Relaxed structures: P-4m2 AlGaAs2(100) [zincblende (110)] on P-4m2 AlInP2(100) [zincblende (110)]

1 cell of AlGaAs2(100) on 1 of AlInP2(100), with [010] along [010]; the film is strained by +0.3% and +0.1% in the plane and +0.0% along its normal. The learned potential PET-MAD placed the film on the substrate, for up to three pairs of terminations. DFT then relaxed up to 6 Å on each side of the interface, with the rest of the substrate held and the rest of the film rigid, and the same atoms of each slab alone.

The interface (11 Al, 12 As, 6 Ga, 5 In and 10 P atoms), relaxed in r2SCAN+rVV10:
44
Lattice="3.9996 0 0 0 5.688 0 0 0 56" pbc="T T F"
P 1.995 3.938 6.877
In 3.994 5.266 7.46
P 0 1.528 9.015
Al 2.001 2.82 8.966
P 2.001 4.105 11.008
In 0.002 5.67 11.056
P 0 1.55 13.023
Al 2 2.844 13.023
In 0 0 15.023
P 2 4.138 15.023
P 0 1.55 17.023
Al 2 2.844 17.023
In 0 0 19.023
P 2 4.138 19.023
P 0.002 1.54 21.037
Al 2.002 2.838 21.011
P 2.003 4.143 22.994
In 0.003 0.006 23.055
Al 2.005 2.862 24.989
P 0.005 1.546 25.083
As 2.006 4.377 26.933
Al 0.007 0.116 26.963
Ga 2.008 2.964 28.946
As 0.008 1.538 28.959
As 2.009 4.386 30.946
Al 0.009 0.118 30.953
As 0.01 1.537 32.951
Ga 2.008 2.969 32.951
Al 0.009 0.124 34.949
As 2.01 4.401 34.948
As 0.01 1.537 36.946
Ga 2.008 2.969 36.946
Al 0.009 0.124 38.944
As 2.01 4.401 38.943
As 0.01 1.537 40.941
Ga 2.008 2.969 40.941
Al 0.009 0.124 42.938
As 2.01 4.401 42.938
Ga 2.013 2.952 44.912
As 0.014 1.513 44.956
As 2.014 4.41 46.907
Al 0.015 0.138 47.028
Ga 2.01 2.553 48.457
As 0.011 1.385 49.155

The strained slab of P-4m2 AlGaAs2(100) [zincblende (110)] alone (6 Al, 12 As and 6 Ga atoms), relaxed in r2SCAN+rVV10:
24
Lattice="3.9996 0 0 0 5.688 0 0 0 35.84" pbc="T T F"
As 2.01 4.208 6.697
Al 0.011 5.39 7.366
Ga 2.012 2.984 8.844
As 0.012 1.549 8.931
Al 0.012 0.111 10.94
As 2.012 4.367 10.907
As 0.013 1.535 12.926
Ga 2.011 2.966 12.926
Al 0.013 0.121 14.924
As 2.014 4.399 14.923
As 0.013 1.535 16.921
Ga 2.011 2.966 16.921
Al 0.013 0.121 18.919
As 2.014 4.399 18.918
As 0.013 1.535 20.916
Ga 2.011 2.966 20.915
Al 0.013 0.121 22.913
As 2.014 4.399 22.913
As 0.017 1.51 24.931
Ga 2.017 2.95 24.887
As 2.018 4.407 26.882
Al 0.019 0.135 27.003
Ga 2.013 2.55 28.432
As 0.015 1.383 29.13

The interface (11 Al, 12 As, 6 Ga, 5 In and 10 P atoms), relaxed in r2SCAN+rVV10:
44
Lattice="3.9996 0 0 0 5.688 0 0 0 56" pbc="T T F"
P 3.997 1.447 6.77
Al 1.998 2.474 7.445
In 0.002 0.021 8.895
P 2 4.163 9.063
P 0.001 1.526 10.982
Al 2.001 2.829 11.04
In 0 0 13.011
P 2 4.138 13.011
P 0 1.55 15.011
Al 2 2.844 15.011
In 0 0 17.011
P 2 4.138 17.011
P 0 1.55 19.011
Al 2 2.844 19.011
In 3.999 0.002 21.015
P 1.999 4.143 21.005
P 3.998 1.55 23.019
Al 1.999 2.842 22.998
In 3.998 0.008 25.027
P 1.998 4.151 24.981
Al 1.998 2.943 27.018
As 3.998 1.546 27.133
As 1.998 4.373 29.027
Ga 3.997 0.103 29.094
Al 1.998 2.957 31.041
As 3.997 1.538 31.07
Ga 3.996 0.111 33.054
As 1.998 4.368 33.054
As 3.998 1.544 35.052
Al 1.997 2.954 35.052
Ga 3.996 0.111 37.049
As 1.998 4.368 37.049
As 3.998 1.544 39.046
Al 1.997 2.954 39.047
Ga 3.996 0.111 41.044
As 1.998 4.368 41.044
As 3.998 1.544 43.041
Al 1.997 2.954 43.042
Ga 0.002 0.095 45.016
As 2.002 4.343 45.059
As 0.003 1.552 47.011
Al 2.004 2.968 47.131
Ga 3.998 5.383 48.561
As 1.999 4.216 49.258

The interface (11 Al, 12 As, 6 Ga, 5 In and 10 P atoms), relaxed in r2SCAN+rVV10:
44
Lattice="3.9996 0 0 0 5.688 0 0 0 56" pbc="T T F"
P 1.995 3.938 6.878
In 3.994 5.266 7.461
P 0 1.528 9.016
Al 2.001 2.82 8.967
P 2.001 4.105 11.009
In 0.002 5.67 11.057
P 0 1.55 13.024
Al 2 2.844 13.024
In 0 0 15.024
P 2 4.138 15.024
P 0 1.55 17.024
Al 2 2.844 17.024
In 0 0 19.024
P 2 4.138 19.024
P 3.994 1.54 21.039
Al 1.994 2.838 21.011
P 1.99 4.143 22.994
In 3.989 0.007 23.062
Al 1.985 2.863 24.988
P 3.985 1.547 25.089
As 1.982 4.38 26.932
Ga 3.982 0.121 26.97
Al 1.979 2.967 28.944
As 3.979 1.544 28.964
As 1.976 4.384 30.949
Ga 3.976 0.119 30.956
As 3.976 1.549 32.948
Al 1.976 2.959 32.948
Ga 3.974 0.116 34.945
As 1.976 4.373 34.945
As 3.976 1.549 36.942
Al 1.976 2.959 36.943
Ga 3.974 0.116 38.94
As 1.976 4.373 38.94
As 3.976 1.549 40.937
Al 1.976 2.959 40.938
Ga 3.974 0.116 42.935
As 1.976 4.373 42.935
As 3.976 1.52 44.946
Al 1.976 2.945 44.92
As 1.981 4.385 46.917
Ga 3.981 0.131 47.01
Al 1.972 2.544 48.491
As 3.973 1.362 49.151

The strained slab of P-4m2 AlGaAs2(100) [zincblende (110)] alone (6 Al, 12 As and 6 Ga atoms), relaxed in r2SCAN+rVV10:
24
Lattice="3.9996 0 0 0 5.688 0 0 0 35.84" pbc="T T F"
As 1.968 4.226 6.706
Ga 3.968 5.395 7.403
Al 1.968 2.982 8.836
As 3.968 1.561 8.95
Ga 3.969 0.106 10.948
As 1.969 4.361 10.902
As 3.968 1.55 12.921
Al 1.968 2.961 12.922
Ga 3.966 0.117 14.919
As 1.968 4.374 14.919
As 3.968 1.55 16.916
Al 1.968 2.961 16.917
Ga 3.966 0.117 18.913
As 1.968 4.374 18.914
As 3.968 1.55 20.911
Al 1.968 2.961 20.911
Ga 3.966 0.117 22.908
As 1.968 4.374 22.909
As 3.968 1.521 24.92
Al 1.968 2.947 24.894
As 1.973 4.387 26.891
Ga 3.973 0.132 26.983
Al 1.964 2.545 28.465
As 3.965 1.363 29.125
